Relaxed structures: Pm-3m CsPbBr3(100) on Fm-3m NaBr(100)

1 cell of CsPbBr3(100) on 2 of NaBr(100), with [001] along [001]; the film is strained by +0.2% and +0.2% in the plane and +0.2% along its normal. The learned potential PET-MAD placed the film on the substrate, for up to three pairs of terminations. DFT then relaxed up to 6 Å on each side of the interface, with the rest of the substrate held and the rest of the film rigid, and the same atoms of each slab alone.

The interface (26 Br, 4 Cs, 14 Na and 4 Pb atoms), relaxed in r2SCAN+rVV10:
48
Lattice="4.165 4.165 0 -4.165 4.165 0 0 0 56" pbc="T T F"
Br -2.081 6.242 7.271
Br 2.084 6.242 7.271
Na -4.162 4.162 7.401
Na 0.003 4.162 7.401
Na -2.074 2.085 10.262
Br 0 4.162 10.299
Na -2.074 6.25 10.262
Br 0 8.327 10.299
Na 0 0 13.232
Br -2.083 2.083 13.232
Br 2.083 2.083 13.232
Na 0 4.165 13.232
Br 0 0 16.177
Na -2.082 2.082 16.177
Na 2.083 2.083 16.177
Br 0 4.165 16.177
Na 0 0 19.122
Br -2.082 2.082 19.122
Br 2.083 2.083 19.122
Na 0 4.165 19.122
Na 2.073 6.252 22.016
Na 2.074 2.088 22.118
Br -0.009 4.17 22.084
Br 4.157 4.17 22.084
Br 2.069 2.092 25.038
Br 2.067 6.257 24.979
Na -0.014 4.173 25.062
Na 4.151 4.176 25.061
Pb 2.057 6.259 28.047
Br -0.025 4.176 28.133
Br 4.141 4.178 28.133
Cs 2.05 2.093 30.851
Br 2.056 6.26 30.942
Br -0.037 4.18 33.889
Br 4.128 4.18 33.889
Pb 2.046 6.262 33.889
Cs 2.046 2.097 36.836
Br 2.046 6.262 36.836
Br -0.037 4.18 39.783
Br 4.128 4.18 39.783
Pb 2.046 6.262 39.783
Cs 2.046 2.097 42.73
Br 2.046 6.262 42.73
Br -0.044 4.187 45.607
Br 4.115 4.175 45.611
Pb 2.041 6.27 45.797
Cs 2.047 2.1 48.05
Br 2.027 6.264 48.696

The strained slab of Pm-3m CsPbBr3(100) alone (12 Br, 4 Cs and 4 Pb atoms), relaxed in r2SCAN+rVV10:
20
Lattice="4.165 4.165 0 -4.165 4.165 0 0 0 34.56" pbc="T T F"
Pb 2.041 6.263 7
Br -0.045 4.177 7.317
Br 4.123 4.177 7.314
Cs 2.042 2.096 9.777
Br 2.039 6.254 9.811
Br -0.047 4.184 12.792
Br 4.118 4.184 12.792
Pb 2.036 6.266 12.792
Cs 2.036 2.101 15.739
Br 2.036 6.266 15.739
Br -0.047 4.184 18.686
Br 4.118 4.184 18.686
Pb 2.036 6.266 18.686
Cs 2.036 2.101 21.633
Br 2.036 6.266 21.633
Br -0.055 4.191 24.51
Br 4.105 4.179 24.514
Pb 2.031 6.274 24.7
Cs 2.036 2.104 26.953
Br 2.016 6.268 27.599

The interface (26 Br, 4 Cs, 14 Na and 4 Pb atoms), relaxed in r2SCAN+rVV10:
48
Lattice="4.165 4.165 0 -4.165 4.165 0 0 0 56" pbc="T T F"
Br -2.081 6.242 7.329
Br 2.084 6.242 7.329
Na -4.162 4.162 7.458
Na 0.003 4.162 7.458
Na -2.074 2.085 10.319
Na -2.074 6.25 10.319
Br 0 4.162 10.357
Br 0 8.327 10.357
Na 0 0 13.289
Br -2.083 2.083 13.289
Br 2.083 2.083 13.289
Na 0 4.165 13.289
Br 0 0 16.234
Na -2.082 2.082 16.234
Na 2.083 2.083 16.234
Br 0 4.165 16.234
Na 0 0 19.18
Br -2.082 2.082 19.18
Br 2.083 2.083 19.18
Na 0 4.165 19.18
Br 0.011 0.024 22.063
Na 2.1 2.106 22.162
Br -0.005 4.167 22.172
Na 2.073 6.253 22.161
Na 0.044 0.081 24.846
Br 2.05 6.249 25.147
Br 2.13 2.142 25.173
Na -0.021 4.157 25.198
Br -0.158 3.957 28.109
Cs -0.554 7.689 28.633
Pb -0.377 3.732 31.007
Br -2.536 5.738 31.112
Br 1.7 5.806 31.177
Br -0.36 3.755 34.002
Cs -0.36 7.92 34.002
Pb -0.36 3.755 36.948
Br -2.442 5.838 36.948
Br 1.723 5.837 36.948
Br -0.36 3.755 39.895
Cs -0.36 7.92 39.895
Pb -0.36 3.755 42.842
Br -2.442 5.838 42.842
Br 1.723 5.837 42.842
Br -0.363 3.749 45.835
Cs -0.354 7.911 45.823
Br -2.446 5.831 48.31
Br 1.715 5.835 48.299
Pb -0.361 3.755 48.664

The strained slab of Pm-3m CsPbBr3(100) alone (12 Br, 4 Cs and 4 Pb atoms), relaxed in r2SCAN+rVV10:
20
Lattice="4.165 4.165 0 -4.165 4.165 0 0 0 34.56" pbc="T T F"
Br -0.451 3.734 6.987
Cs -0.321 7.962 7.649
Pb -0.38 3.768 9.891
Br 1.71 5.848 10.041
Br -2.44 5.872 10.038
Br -0.381 3.76 12.934
Cs -0.381 7.925 12.934
Pb -0.381 3.76 15.88
Br -2.463 5.842 15.88
Br 1.702 5.842 15.88
Br -0.381 3.76 18.827
Cs -0.381 7.925 18.827
Pb -0.381 3.76 21.774
Br -2.463 5.842 21.774
Br 1.702 5.842 21.774
Br -0.384 3.754 24.767
Cs -0.375 7.916 24.756
Br -2.466 5.836 27.242
Br 1.695 5.839 27.231
Pb -0.382 3.76 27.596
